Relaxed structures from a DFT study of the reaction O-H* + Ti(OiPr)4 → O-Ti(OiPr)3* + iPrOH (first ligand exchange) on hydroxylated monoclinic HfO2(001), with 7.6 bridging OH per nm²

They can include metastable forms and reference structures, such as a clean host or a free molecule. Learned potentials proposed many of the starting structures, and made any amorphous part.

A slab (C12H44Hf32O76Ti), relaxed in r2SCAN+rVV10 with the first 36 atoms held:
165
Lattice="10.179 0 0 0 10.3684 0 0 0 30" pbc="T T F"
H 3.292 1.962 6
H 8.381 1.962 6.001
H 3.289 7.146 6
H 8.379 7.145 6
O 3.831 1.323 6.473
O 8.92 1.323 6.473
O 3.829 6.508 6.472
O 8.919 6.507 6.472
H 0.565 0.193 6.641
H 5.654 0.192 6.641
H 0.564 5.377 6.64
H 5.653 5.374 6.643
O 4.339 3.886 6.775
O 9.429 3.885 6.775
O 4.34 9.069 6.774
O 9.429 9.069 6.774
O 1.188 0.791 7.1
O 6.277 0.791 7.099
O 1.187 5.975 7.099
O 6.276 5.973 7.1
Hf 2.993 4.966 7.691
Hf 8.083 4.966 7.691
Hf 2.994 10.15 7.691
Hf 8.083 10.15 7.691
Hf 5.069 2.405 7.925
Hf 10.159 2.406 7.925
Hf 5.069 7.59 7.924
Hf 10.158 7.59 7.924
O 1.733 3.438 8.218
O 6.823 3.437 8.218
O 1.733 8.621 8.218
O 6.823 8.621 8.218
O 3.591 1.225 9.029
O 8.681 1.225 9.029
O 3.591 6.409 9.028
O 8.681 6.409 9.028
O 4.028 3.887 9.324
O 9.128 3.887 9.31
O 4.034 9.07 9.308
O 9.124 9.069 9.307
O 0.816 1.645 9.827
O 5.906 1.644 9.83
O 0.82 6.824 9.832
O 5.9 6.829 9.837
Hf 2.454 2.778 10.21
Hf 7.553 2.773 10.199
Hf 2.466 7.955 10.204
Hf 7.552 7.953 10.197
Hf 4.698 0.22 10.65
Hf 9.788 0.218 10.647
Hf 4.695 5.405 10.663
Hf 9.803 5.397 10.658
O 6.388 4.266 10.933
O 1.298 9.441 10.937
O 6.384 9.442 10.938
O 1.307 4.26 10.97
O 3.128 1.334 11.597
O 8.22 1.326 11.591
O 3.123 6.514 11.623
O 8.228 6.51 11.593
O 8.719 3.837 11.867
O 3.619 3.854 11.915
O 3.623 9.02 11.869
O 8.704 9.026 11.866
O 0.374 0.915 12.503
O 5.444 0.905 12.521
O 0.373 6.089 12.538
O 5.454 6.089 12.532
Hf 7.144 4.94 12.807
Hf 2.062 10.141 12.803
Hf 7.134 10.131 12.806
Hf 2.071 4.958 12.871
Hf 4.28 2.399 13.283
Hf 9.394 2.394 13.261
Hf 4.283 7.573 13.286
Hf 9.358 7.575 13.254
O 0.884 3.503 13.63
O 5.962 3.484 13.584
O 0.839 8.713 13.611
O 5.933 8.699 13.625
O 2.705 1.277 14.175
O 7.81 1.271 14.151
O 2.706 6.478 14.241
O 7.778 6.456 14.156
O 8.269 3.935 14.42
O 3.164 9.138 14.411
O 8.248 9.121 14.432
O 3.202 3.958 14.551
O 5.021 1.714 15.224
O 10.123 1.696 15.217
O 10.067 6.947 15.215
O 4.997 6.94 15.274
Hf 6.774 2.734 15.481
Hf 1.638 7.973 15.485
Hf 6.754 7.97 15.545
Hf 1.678 2.764 15.55
Hf 3.754 0.202 15.776
Hf 8.835 0.211 15.772
Hf 8.822 5.415 15.76
Hf 3.761 5.454 15.955
O 5.513 4.29 16.238
O 0.349 4.256 16.253
O 0.466 9.581 16.334
O 5.596 9.616 16.337
O 2.445 1.308 16.743
O 7.511 1.31 16.71
O 7.551 6.549 16.707
H 1.11 10.215 16.712
O 2.166 6.457 16.76
H 6.218 10.242 16.762
H 6.086 4.727 16.888
O 2.95 8.966 16.868
O 7.881 3.888 16.982
O 8.021 9.058 17.013
H 0.648 4.669 17.096
O 2.698 3.903 17.153
H 8.404 3.225 17.44
H 8.579 8.361 17.372
H 3.251 3.267 17.619
H 2.856 8.714 17.806
O 4.188 5.938 18.057
H 6.221 6.084 18.124
O 0.435 5.656 18.522
H 9.997 3.164 18.75
Ti 2.283 6.09 18.709
H 5.596 3.737 18.773
H 8.625 5.349 18.753
C 5.403 5.903 18.826
H 1.191 10.304 19.052
H 10.135 9.04 19.185
C 9.541 5.201 19.338
O 2.284 7.834 19.258
H 5.256 7.996 19.319
C 5.616 4.557 19.494
C 9.66 3.709 19.636
C 0.72 9.591 19.735
C 5.426 7.044 19.825
H 8.692 3.304 19.941
H 6.594 4.543 19.981
H 2.221 2.595 20.219
H 4.851 4.385 20.244
H 3.4 10.053 20.211
O 2.521 5.196 20.265
H 6.401 7.084 20.316
H 9.231 7.083 20.344
C 1.769 8.649 20.304
H 0.198 3.512 20.43
H 0.236 10.153 20.537
C 9.409 6.037 20.6
H 4.656 6.907 20.587
H 3.831 2.788 20.925
C 2.908 9.418 20.952
C 2.765 2.933 21.103
H 1.306 7.991 21.05
H 8.568 5.685 21.202
H 0.136 5.977 21.205
C 2.436 4.39 21.413
H 3.65 8.744 21.379
H 2.52 10.059 21.747
H 1.394 4.429 21.761
H 2.476 2.302 21.946
H 4.361 4.929 22.257
C 3.304 4.966 22.523
H 3.033 6.007 22.712
H 3.16 4.399 23.445

A slab (C12H44Hf32O76Ti), relaxed in r2SCAN+rVV10 with the first 36 atoms held:
165
Lattice="10.179 0 0 0 10.3684 0 0 0 30" pbc="T T F"
H 3.292 1.962 6
H 8.381 1.962 6.001
H 3.289 7.146 6
H 8.379 7.145 6
O 3.831 1.323 6.473
O 8.92 1.323 6.473
O 3.829 6.508 6.472
O 8.919 6.507 6.472
H 0.565 0.193 6.641
H 5.654 0.192 6.641
H 0.564 5.377 6.64
H 5.653 5.374 6.643
O 4.339 3.886 6.775
O 9.429 3.885 6.775
O 4.34 9.069 6.774
O 9.429 9.069 6.774
O 1.188 0.791 7.1
O 6.277 0.791 7.099
O 1.187 5.975 7.099
O 6.276 5.973 7.1
Hf 2.993 4.966 7.691
Hf 8.083 4.966 7.691
Hf 2.994 10.15 7.691
Hf 8.083 10.15 7.691
Hf 5.069 2.405 7.925
Hf 10.159 2.406 7.925
Hf 5.069 7.59 7.924
Hf 10.158 7.59 7.924
O 1.733 3.438 8.218
O 6.823 3.437 8.218
O 1.733 8.621 8.218
O 6.823 8.621 8.218
O 3.591 1.225 9.029
O 8.681 1.225 9.029
O 3.591 6.409 9.028
O 8.681 6.409 9.028
O 4.028 3.888 9.324
O 9.128 3.887 9.31
O 4.032 9.07 9.311
O 9.124 9.069 9.307
O 0.818 1.643 9.826
O 5.907 1.643 9.828
O 0.821 6.822 9.831
O 5.901 6.827 9.836
Hf 2.455 2.777 10.211
Hf 7.553 2.773 10.198
Hf 2.464 7.956 10.204
Hf 7.552 7.953 10.196
Hf 9.79 0.217 10.646
Hf 4.696 0.223 10.651
Hf 4.694 5.406 10.663
Hf 9.803 5.396 10.658
O 6.382 4.261 10.938
O 1.297 9.437 10.942
O 6.382 9.442 10.937
O 1.307 4.258 10.973
O 3.127 1.335 11.6
O 8.222 1.328 11.59
O 3.123 6.517 11.624
O 8.229 6.509 11.59
O 8.715 3.839 11.867
O 3.619 3.853 11.916
O 3.623 9.027 11.877
O 8.705 9.027 11.864
O 0.375 0.914 12.502
O 5.45 0.914 12.518
O 0.378 6.089 12.536
O 5.453 6.095 12.531
Hf 7.137 4.936 12.807
Hf 2.057 10.135 12.816
Hf 7.136 10.133 12.803
Hf 2.077 4.96 12.87
Hf 9.363 7.573 13.249
Hf 4.275 2.396 13.287
Hf 9.391 2.391 13.258
Hf 4.287 7.587 13.284
O 0.879 3.514 13.633
O 5.946 3.494 13.605
O 0.843 8.702 13.62
O 5.94 8.707 13.625
O 7.782 6.452 14.148
O 2.705 1.275 14.178
O 7.809 1.27 14.15
O 2.717 6.485 14.247
O 8.257 3.921 14.416
O 3.157 9.135 14.431
O 8.258 9.121 14.427
O 3.201 3.963 14.549
O 5.019 1.694 15.234
O 10.132 1.691 15.197
O 10.064 6.937 15.213
O 5.012 6.958 15.261
Hf 6.763 2.737 15.497
Hf 1.671 2.784 15.543
Hf 1.628 7.941 15.514
Hf 6.785 7.954 15.535
Hf 3.741 0.201 15.793
Hf 8.841 0.216 15.764
Hf 8.836 5.384 15.752
Hf 3.773 5.493 15.94
O 0.341 4.222 16.268
O 5.506 4.293 16.277
O 0.492 9.599 16.316
O 5.563 9.57 16.357
O 2.44 1.333 16.743
O 7.523 1.312 16.706
O 7.579 6.524 16.695
O 2.128 6.402 16.77
H 1.113 10.218 16.752
H 6.184 10.169 16.816
H 6.062 4.745 16.932
O 7.889 3.877 16.988
O 2.915 8.961 16.96
O 8.011 9.058 16.997
O 2.777 3.954 17.163
H 0.53 4.49 17.231
H 8.409 3.197 17.427
H 8.541 8.387 17.435
H 3.434 8.32 17.463
H 3.34 3.276 17.554
O 4.233 6.184 18.001
H 6.067 7.063 18.007
H 9.989 2.554 18.413
H 0.216 8.65 18.432
H 4.855 2.953 18.622
O 0.583 5.008 18.65
Ti 2.37 5.667 18.701
C 5.362 6.685 18.746
H 6.406 4.778 18.904
H 8.802 4.76 19.106
H 4.468 8.635 19.13
H 9.616 7.28 19.249
H 2.445 2.554 19.411
C 9.823 2.908 19.436
C 10.112 8.24 19.403
H 2.199 9.795 19.406
C 9.773 4.434 19.498
C 6.072 5.601 19.536
H 4.577 1.483 19.573
C 4.57 2.575 19.608
O 2.048 7.124 19.687
C 4.989 7.837 19.662
H 8.884 2.481 19.798
O 3.023 4.454 19.912
H 9.408 8.93 19.875
H 0.457 2.515 20.047
C 3.188 3.055 20.049
H 6.96 6.032 20.006
H 5.911 8.262 20.068
H 5.341 2.901 20.308
H 5.416 5.209 20.314
C 1.185 8.088 20.252
C 1.91 9.42 20.391
H 4.36 7.507 20.488
C 9.905 4.924 20.931
H 1.248 10.151 20.861
H 9.679 5.986 21.011
H 2.804 9.317 21.007
H 0.742 4.759 21.294
H 0.913 7.727 21.254
C 2.94 2.668 21.5
H 3.068 1.592 21.634
H 9.207 4.382 21.574
H 1.933 2.939 21.816
H 3.652 3.188 22.145

A slab (C12H44Hf32O76Ti), relaxed in r2SCAN+rVV10 with the first 36 atoms held:
165
Lattice="10.179 0 0 0 10.3684 0 0 0 30" pbc="T T F"
H 3.292 1.962 6
H 8.381 1.962 6.001
H 3.289 7.146 6
H 8.379 7.145 6
O 3.831 1.323 6.473
O 8.92 1.323 6.473
O 3.829 6.508 6.472
O 8.919 6.507 6.472
H 0.565 0.193 6.641
H 5.654 0.192 6.641
H 0.564 5.377 6.64
H 5.653 5.374 6.643
O 4.339 3.886 6.775
O 9.429 3.885 6.775
O 4.34 9.069 6.774
O 9.429 9.069 6.774
O 1.188 0.791 7.1
O 6.277 0.791 7.099
O 1.187 5.975 7.099
O 6.276 5.973 7.1
Hf 2.993 4.966 7.691
Hf 8.083 4.966 7.691
Hf 2.994 10.15 7.691
Hf 8.083 10.15 7.691
Hf 5.069 2.405 7.925
Hf 10.159 2.406 7.925
Hf 5.069 7.59 7.924
Hf 10.158 7.59 7.924
O 1.733 3.438 8.218
O 6.823 3.437 8.218
O 1.733 8.621 8.218
O 6.823 8.621 8.218
O 3.591 1.225 9.029
O 8.681 1.225 9.029
O 3.591 6.409 9.028
O 8.681 6.409 9.028
O 4.028 3.888 9.325
O 9.128 3.886 9.31
O 4.032 9.069 9.312
O 9.124 9.068 9.307
O 0.818 1.643 9.825
O 5.908 1.64 9.825
O 0.822 6.822 9.83
O 5.902 6.825 9.834
Hf 2.455 2.777 10.211
Hf 7.552 2.773 10.198
Hf 2.464 7.955 10.205
Hf 7.552 7.953 10.197
Hf 9.79 0.217 10.645
Hf 4.697 0.223 10.651
Hf 4.693 5.407 10.664
Hf 9.804 5.397 10.658
O 6.38 4.259 10.94
O 1.297 9.438 10.942
O 6.381 9.439 10.94
O 1.308 4.259 10.971
O 3.129 1.335 11.598
O 8.223 1.328 11.589
O 3.123 6.517 11.625
O 8.23 6.51 11.592
O 8.714 3.84 11.866
O 3.618 3.855 11.917
O 3.624 9.026 11.881
O 8.705 9.028 11.868
O 0.377 0.915 12.498
O 5.455 0.92 12.511
O 0.379 6.092 12.532
O 5.455 6.101 12.53
Hf 7.138 4.939 12.808
Hf 2.057 10.135 12.815
Hf 7.135 10.133 12.805
Hf 2.076 4.962 12.87
Hf 4.275 2.393 13.285
Hf 9.39 2.391 13.255
Hf 4.286 7.584 13.29
Hf 9.365 7.573 13.252
O 0.877 3.515 13.626
O 5.938 3.507 13.609
O 0.843 8.706 13.621
O 5.933 8.715 13.635
O 7.809 1.268 14.148
O 2.704 1.274 14.174
O 2.72 6.482 14.247
O 7.781 6.453 14.151
O 8.256 3.922 14.417
O 3.157 9.133 14.438
O 8.258 9.12 14.435
O 3.198 3.956 14.555
O 5.028 1.679 15.216
O 10.133 1.686 15.189
O 10.081 6.929 15.204
O 5.017 6.947 15.277
Hf 6.764 2.737 15.489
Hf 1.66 2.786 15.541
Hf 1.635 7.947 15.515
Hf 6.78 7.974 15.544
Hf 3.738 0.21 15.792
Hf 8.842 0.222 15.768
Hf 8.829 5.399 15.751
Hf 3.777 5.474 15.949
O 0.315 4.216 16.255
O 5.467 4.234 16.301
O 0.489 9.59 16.32
O 5.563 9.579 16.368
O 2.438 1.341 16.738
O 7.532 1.332 16.707
O 7.616 6.585 16.701
O 2.164 6.432 16.781
H 1.107 10.203 16.766
H 6.183 10.178 16.827
O 7.844 3.918 16.986
H 6.003 4.602 17.02
O 2.918 8.983 16.976
O 8.014 9.09 17.019
O 2.704 3.956 17.169
H 0.495 4.527 17.205
H 8.546 8.397 17.422
H 8.35 3.257 17.467
H 3.447 8.348 17.472
H 3.263 3.288 17.584
O 4.241 6.017 18.026
H 6.25 6.353 18.047
H 9.754 2.796 18.614
O 0.48 5.204 18.566
H 0.666 8.952 18.637
H 4.483 2.601 18.735
Ti 2.336 5.673 18.699
H 5.086 8.45 18.721
C 5.439 6.307 18.774
H 8.675 5.162 18.984
H 5.975 4.275 19.297
H 2.014 2.553 19.434
C 9.608 4.81 19.443
C 5.346 7.67 19.44
C 9.529 3.288 19.566
H 3.98 1.228 19.721
C 4.114 2.313 19.723
O 2.208 7.134 19.709
C 0.73 9.04 19.72
C 5.793 5.233 19.785
H 2.861 9.049 19.832
H 8.528 2.985 19.884
O 2.799 4.38 19.914
H 6.322 7.933 19.857
H 0.689 10.102 19.981
C 2.787 2.977 20.089
H 4.614 7.663 20.248
C 2.033 8.436 20.218
H 10.046 8.544 20.169
H 0.066 2.913 20.295
H 6.715 5.526 20.293
H 4.892 2.568 20.444
H 5.005 5.105 20.528
H 9.676 6.542 20.734
C 9.747 5.458 20.809
H 0.534 5.207 21.252
C 2.451 2.671 21.542
H 8.954 5.104 21.473
H 2.381 1.593 21.701
C 2.108 8.387 21.735
H 1.507 3.129 21.836
H 1.301 7.766 22.129
H 3.058 7.965 22.064
H 3.236 3.067 22.191
H 2.009 9.391 22.154

A slab (C12H44Hf32O76Ti), relaxed in r2SCAN+rVV10 with the first 36 atoms held:
165
Lattice="10.179 0 0 0 10.3684 0 0 0 30" pbc="T T F"
H 3.292 1.962 6
H 8.381 1.962 6.001
H 3.289 7.146 6
H 8.379 7.145 6
O 3.831 1.323 6.473
O 8.92 1.324 6.473
O 3.829 6.508 6.472
O 8.919 6.507 6.472
H 0.565 0.193 6.641
H 5.654 0.192 6.641
H 0.564 5.377 6.64
H 5.653 5.374 6.643
O 4.339 3.886 6.775
O 9.429 3.885 6.775
O 4.34 9.07 6.774
O 9.429 9.07 6.774
O 1.188 0.791 7.1
O 6.277 0.791 7.099
O 1.187 5.975 7.099
O 6.276 5.973 7.1
Hf 2.993 4.966 7.691
Hf 8.083 4.966 7.691
Hf 2.994 10.15 7.691
Hf 8.083 10.15 7.691
Hf 5.069 2.406 7.925
Hf 10.158 2.406 7.924
Hf 5.069 7.59 7.924
Hf 10.158 7.59 7.924
O 1.733 3.438 8.218
O 6.823 3.437 8.218
O 1.733 8.621 8.218
O 6.823 8.621 8.218
O 3.591 1.225 9.029
O 8.681 1.225 9.029
O 3.592 6.409 9.028
O 8.681 6.409 9.028
O 4.03 3.888 9.321
O 9.129 3.888 9.309
O 4.035 9.07 9.306
O 9.124 9.07 9.307
O 0.814 1.647 9.83
O 5.905 1.646 9.834
O 0.819 6.826 9.837
O 5.899 6.831 9.839
Hf 2.455 2.778 10.208
Hf 7.554 2.774 10.199
Hf 2.468 7.954 10.204
Hf 7.553 7.952 10.197
Hf 4.698 0.217 10.649
Hf 9.786 0.217 10.647
Hf 4.696 5.404 10.663
Hf 9.804 5.396 10.66
O 6.391 4.271 10.929
O 1.299 9.442 10.932
O 6.386 9.443 10.937
O 1.309 4.263 10.967
O 3.129 1.333 11.592
O 8.218 1.326 11.592
O 3.121 6.511 11.628
O 8.228 6.51 11.595
O 8.719 3.835 11.865
O 3.621 3.852 11.905
O 3.624 9.014 11.864
O 8.705 9.024 11.866
O 0.37 0.908 12.507
O 5.438 0.895 12.529
O 0.367 6.082 12.549
O 5.45 6.082 12.537
Hf 7.146 4.941 12.806
Hf 2.063 10.139 12.795
Hf 7.132 10.127 12.807
Hf 2.072 4.958 12.871
Hf 4.284 2.407 13.274
Hf 9.39 2.392 13.258
Hf 4.28 7.569 13.292
Hf 9.358 7.577 13.257
O 0.889 3.491 13.617
O 5.977 3.469 13.572
O 0.841 8.708 13.608
O 5.934 8.69 13.625
O 2.712 1.282 14.162
O 7.809 1.269 14.151
O 7.779 6.456 14.161
O 2.696 6.48 14.255
O 8.275 3.938 14.417
O 3.162 9.144 14.395
O 8.246 9.12 14.429
O 3.205 3.969 14.528
O 5.015 1.735 15.235
O 10.115 1.706 15.223
O 10.058 6.961 15.235
O 4.988 6.943 15.281
Hf 6.778 2.734 15.482
Hf 1.69 2.75 15.528
Hf 1.64 7.969 15.489
Hf 6.753 7.956 15.548
Hf 3.77 0.197 15.757
Hf 8.84 0.203 15.771
Hf 8.826 5.409 15.763
Hf 3.745 5.452 15.973
O 0.39 4.29 16.236
O 5.541 4.326 16.21
O 0.49 9.602 16.333
O 5.616 9.623 16.327
H 1.141 10.279 16.636
O 2.419 1.259 16.716
O 7.507 1.295 16.706
O 7.526 6.515 16.713
H 6.24 10.262 16.734
H 6.127 4.834 16.795
O 2.163 6.47 16.795
O 3.003 8.942 16.834
O 7.919 3.86 16.977
O 8.039 9.037 17.004
O 2.747 3.843 17.097
H 0.741 4.704 17.055
H 8.459 3.182 17.395
H 8.594 8.352 17.388
H 3.285 3.215 17.59
H 3.016 8.633 17.754
O 4.174 5.939 18.079
H 6.216 5.898 18.179
H 0.276 2.892 18.504
O 0.527 5.555 18.64
H 5.584 3.636 18.678
H 1.322 9.684 18.665
Ti 2.284 6.202 18.792
H 8.855 4.758 18.858
C 5.37 5.776 18.861
O 2.227 7.957 19.241
H 5.556 7.87 19.293
C 9.803 4.756 19.409
C 0.13 3.322 19.499
C 5.458 4.381 19.466
C 1.55 9.159 19.6
H 9.792 8.229 19.672
C 5.5 6.928 19.845
H 3.417 10.204 19.876
H 9.594 2.699 20.042
H 1.091 3.292 20.015
H 4.566 4.131 20.036
H 6.332 4.312 20.12
C 0.248 8.849 20.306
O 2.639 5.435 20.402
H 6.419 6.821 20.426
C 2.486 10.03 20.418
H 4.655 6.989 20.531
H 9.892 9.774 20.529
H 2.016 0.629 20.608
H 9.078 6.346 20.674
C 9.53 5.359 20.774
H 0.434 8.315 21.241
H 8.837 4.722 21.329
H 0.272 5.453 21.346
H 2.72 9.56 21.375
H 2.983 3.123 21.656
C 3.086 5.281 21.729
H 4.185 5.284 21.714
H 2.941 7.394 22.125
C 2.636 3.94 22.29
H 1.547 3.888 22.355
C 2.633 6.454 22.584
H 1.547 6.465 22.693
H 3.048 3.796 23.291
H 3.077 6.39 23.579

A slab (C9H36Hf32O75Ti), relaxed in r2SCAN+rVV10 with the first 36 atoms held:
153
Lattice="10.179 0 0 0 10.3684 0 0 0 30" pbc="T T F"
H 3.292 1.962 6
H 8.381 1.962 6.001
H 3.289 7.146 6
H 8.379 7.145 6
O 3.831 1.323 6.473
O 8.92 1.323 6.473
O 3.829 6.508 6.472
O 8.919 6.507 6.472
H 0.565 0.193 6.641
H 5.654 0.192 6.641
H 0.564 5.377 6.64
H 5.653 5.374 6.643
O 4.339 3.886 6.775
O 9.429 3.885 6.775
O 4.34 9.069 6.774
O 9.429 9.069 6.774
O 1.188 0.791 7.1
O 6.277 0.791 7.099
O 1.187 5.975 7.099
O 6.276 5.973 7.1
Hf 2.993 4.966 7.691
Hf 8.083 4.966 7.691
Hf 2.994 10.15 7.691
Hf 8.083 10.15 7.691
Hf 5.069 2.405 7.925
Hf 10.159 2.406 7.925
Hf 5.069 7.59 7.924
Hf 10.158 7.59 7.924
O 1.733 3.438 8.218
O 6.823 3.437 8.218
O 1.733 8.621 8.218
O 6.823 8.621 8.218
O 3.591 1.225 9.029
O 8.681 1.225 9.029
O 3.591 6.409 9.028
O 8.681 6.409 9.028
O 4.034 3.886 9.308
O 9.124 3.887 9.308
O 4.031 9.071 9.316
O 9.127 9.072 9.315
O 0.815 1.642 9.84
O 5.902 1.645 9.834
O 0.815 6.829 9.831
O 5.904 6.831 9.834
Hf 2.465 2.772 10.203
Hf 7.553 2.769 10.197
Hf 2.456 7.962 10.207
Hf 7.553 7.955 10.202
Hf 9.788 5.403 10.649
Hf 4.699 0.218 10.655
Hf 9.8 0.213 10.666
Hf 4.697 5.402 10.652
O 1.295 4.257 10.943
O 6.386 4.259 10.936
O 6.398 9.456 10.933
O 1.303 9.443 10.967
O 3.131 1.326 11.603
O 8.223 1.327 11.6
O 3.125 6.518 11.599
O 8.221 6.511 11.59
O 3.618 3.839 11.868
O 8.708 3.841 11.865
O 3.625 9.032 11.892
O 8.717 9.022 11.886
O 5.455 0.894 12.532
O 0.366 6.09 12.524
O 5.439 6.077 12.526
O 0.361 0.896 12.556
Hf 2.054 4.945 12.814
Hf 7.139 4.952 12.807
Hf 7.14 10.122 12.812
Hf 2.078 10.142 12.864
Hf 4.275 2.386 13.27
Hf 9.365 2.406 13.254
Hf 4.27 7.582 13.268
Hf 9.397 7.58 13.275
O 0.845 3.508 13.617
O 5.95 3.505 13.622
O 5.986 8.632 13.567
O 0.88 8.692 13.643
O 2.714 1.297 14.188
O 7.791 1.275 14.173
O 7.824 6.449 14.154
O 2.701 6.467 14.173
O 8.252 3.941 14.427
O 3.161 3.95 14.421
O 3.207 9.145 14.495
O 8.278 9.116 14.459
O 4.985 1.788 15.236
O 5.012 6.881 15.226
O 10.036 1.78 15.27
O 10.106 6.934 15.268
Hf 1.667 2.739 15.527
Hf 6.746 2.753 15.509
Hf 6.723 7.932 15.496
Hf 1.704 7.954 15.559
Hf 8.856 0.21 15.749
Hf 3.735 5.382 15.778
Hf 8.844 5.4 15.773
Hf 3.815 0.235 15.954
O 5.644 9.523 16.198
O 5.579 4.385 16.323
O 0.459 9.586 16.325
O 0.477 4.388 16.35
O 2.225 1.221 16.683
O 7.402 1.193 16.721
H 6.206 5.012 16.738
O 2.381 6.436 16.716
O 7.515 6.494 16.713
H 1.097 10.267 16.674
H 1.106 5.025 16.754
O 2.947 3.79 16.97
O 8.006 3.803 16.972
O 2.908 8.989 17.047
O 7.983 9.073 17.07
H 3.57 3.171 17.36
H 8.617 3.199 17.403
H 3.477 8.387 17.537
H 8.458 8.402 17.571
O 4.734 0.825 17.923
Ti 6.371 10.142 17.944
H 9.139 1.203 18.362
H 5.553 6.021 18.508
H 3.087 1.744 18.676
H 5.121 3.275 18.815
O 5.753 8.671 18.801
C 4.05 1.399 19.063
H 4.01 6.705 19.085
O 7.488 0.396 19.265
H 7.733 6.905 19.308
C 8.761 0.975 19.38
C 5.037 6.462 19.365
H 9.803 9.446 19.454
C 4.856 2.565 19.604
H 7.979 2.976 19.638
H 3.251 9.866 19.696
C 5.802 7.696 19.818
C 9.738 0.005 20.026
C 3.783 0.348 20.124
H 0.558 0.445 20.061
H 5.781 2.207 20.06
C 8.667 2.291 20.137
H 9.648 2.766 20.2
H 5.006 5.713 20.159
C 7.245 7.369 20.169
H 4.275 3.098 20.36
H 7.78 8.277 20.448
H 4.716 10.366 20.57
H 5.303 8.123 20.701
H 3.169 0.782 20.916
H 7.285 6.668 21.005
H 9.422 10.136 21.044
H 8.302 2.111 21.151

A slab (C9H36Hf32O75Ti), relaxed in r2SCAN+rVV10 with the first 36 atoms held:
153
Lattice="10.179 0 0 0 10.3684 0 0 0 30" pbc="T T F"
H 3.292 1.962 6
H 8.381 1.962 6.001
H 3.289 7.146 6
H 8.379 7.145 6
O 3.831 1.323 6.473
O 8.92 1.323 6.473
O 3.829 6.508 6.472
O 8.919 6.507 6.472
H 0.565 0.193 6.641
H 5.654 0.192 6.641
H 0.564 5.377 6.64
H 5.653 5.374 6.643
O 4.339 3.886 6.775
O 9.429 3.885 6.775
O 4.34 9.069 6.774
O 9.429 9.069 6.774
O 1.188 0.791 7.1
O 6.277 0.791 7.099
O 1.187 5.975 7.099
O 6.276 5.973 7.1
Hf 2.993 4.966 7.691
Hf 8.083 4.966 7.691
Hf 2.994 10.15 7.691
Hf 8.083 10.15 7.691
Hf 5.069 2.405 7.925
Hf 10.159 2.406 7.925
Hf 5.069 7.59 7.924
Hf 10.158 7.59 7.924
O 1.733 3.438 8.218
O 6.823 3.437 8.218
O 1.733 8.621 8.218
O 6.823 8.621 8.218
O 3.591 1.225 9.029
O 8.681 1.225 9.029
O 3.591 6.409 9.028
O 8.681 6.409 9.028
O 4.034 3.885 9.308
O 9.124 3.887 9.308
O 4.032 9.072 9.315
O 9.127 9.072 9.316
O 0.814 1.643 9.841
O 5.901 1.646 9.836
O 0.815 6.83 9.832
O 5.903 6.832 9.835
Hf 2.465 2.771 10.203
Hf 7.553 2.769 10.197
Hf 2.457 7.963 10.206
Hf 7.553 7.956 10.202
Hf 9.788 5.403 10.649
Hf 4.699 0.217 10.655
Hf 9.8 0.213 10.667
Hf 4.698 5.401 10.651
O 1.296 4.258 10.941
O 6.386 4.258 10.937
O 6.399 9.457 10.933
O 1.304 9.445 10.963
O 3.131 1.326 11.602
O 8.221 1.327 11.603
O 3.125 6.517 11.598
O 8.221 6.511 11.59
O 3.619 3.838 11.868
O 8.708 3.841 11.867
O 3.626 9.031 11.887
O 8.717 9.022 11.887
O 5.454 0.893 12.535
O 0.365 6.087 12.525
O 5.438 6.074 12.526
O 0.359 0.894 12.558
Hf 2.054 4.944 12.812
Hf 7.139 4.952 12.808
Hf 7.14 10.121 12.815
Hf 2.078 10.141 12.86
Hf 4.278 2.388 13.271
Hf 9.363 2.404 13.257
Hf 4.27 7.581 13.264
Hf 9.396 7.58 13.274
O 0.845 3.505 13.614
O 5.952 3.507 13.626
O 5.99 8.625 13.56
O 0.884 8.685 13.633
O 2.718 1.295 14.185
O 7.786 1.273 14.181
O 7.822 6.448 14.154
O 2.703 6.465 14.171
O 8.252 3.939 14.432
O 3.161 3.95 14.419
O 3.207 9.143 14.485
O 8.278 9.115 14.462
O 4.984 1.799 15.243
O 5.011 6.884 15.226
O 10.034 1.781 15.271
O 10.108 6.932 15.265
Hf 1.665 2.74 15.522
Hf 6.748 2.756 15.518
Hf 6.72 7.934 15.496
Hf 1.708 7.949 15.552
Hf 8.855 0.21 15.753
Hf 3.737 5.38 15.777
Hf 8.845 5.403 15.772
Hf 3.81 0.237 15.941
O 5.649 9.545 16.17
O 0.477 4.388 16.348
O 5.582 4.393 16.333
O 0.465 9.583 16.305
O 2.219 1.219 16.675
O 7.421 1.208 16.743
H 6.207 5.025 16.744
O 2.383 6.432 16.715
O 7.519 6.5 16.711
H 1.1 10.264 16.656
H 1.108 5.024 16.751
O 2.945 3.786 16.966
O 8.009 3.814 16.982
O 2.914 8.985 17.035
O 7.986 9.084 17.08
H 3.563 3.164 17.357
H 8.628 3.201 17.389
H 3.485 8.39 17.532
H 8.45 8.399 17.573
O 4.714 0.801 17.914
Ti 6.358 10.13 17.933
H 9.658 1.226 18.164
H 3.053 1.69 18.661
H 5.576 5.921 18.683
O 5.766 8.59 18.711
H 5.076 3.264 18.757
C 4.027 1.378 19.048
C 9.631 1.024 19.239
H 7.803 6.869 19.2
O 7.291 0.431 19.342
H 4.087 6.671 19.308
H 9.902 10.346 19.399
H 7.963 2.344 19.529
C 5.131 6.445 19.534
C 4.798 2.581 19.564
H 0.219 1.655 19.693
H 3.277 9.839 19.715
C 8.26 1.327 19.83
C 5.923 7.714 19.808
C 3.798 0.336 20.126
H 5.714 2.263 20.064
C 7.395 7.417 20.054
H 7.95 8.346 20.197
H 4.184 3.133 20.279
H 5.161 5.774 20.395
H 4.747 0.01 20.557
H 5.506 8.216 20.694
H 3.188 0.765 20.924
H 7.514 6.801 20.948
C 8.282 1.244 21.349
H 8.595 0.246 21.664
H 7.288 1.435 21.756
H 8.976 1.976 21.767
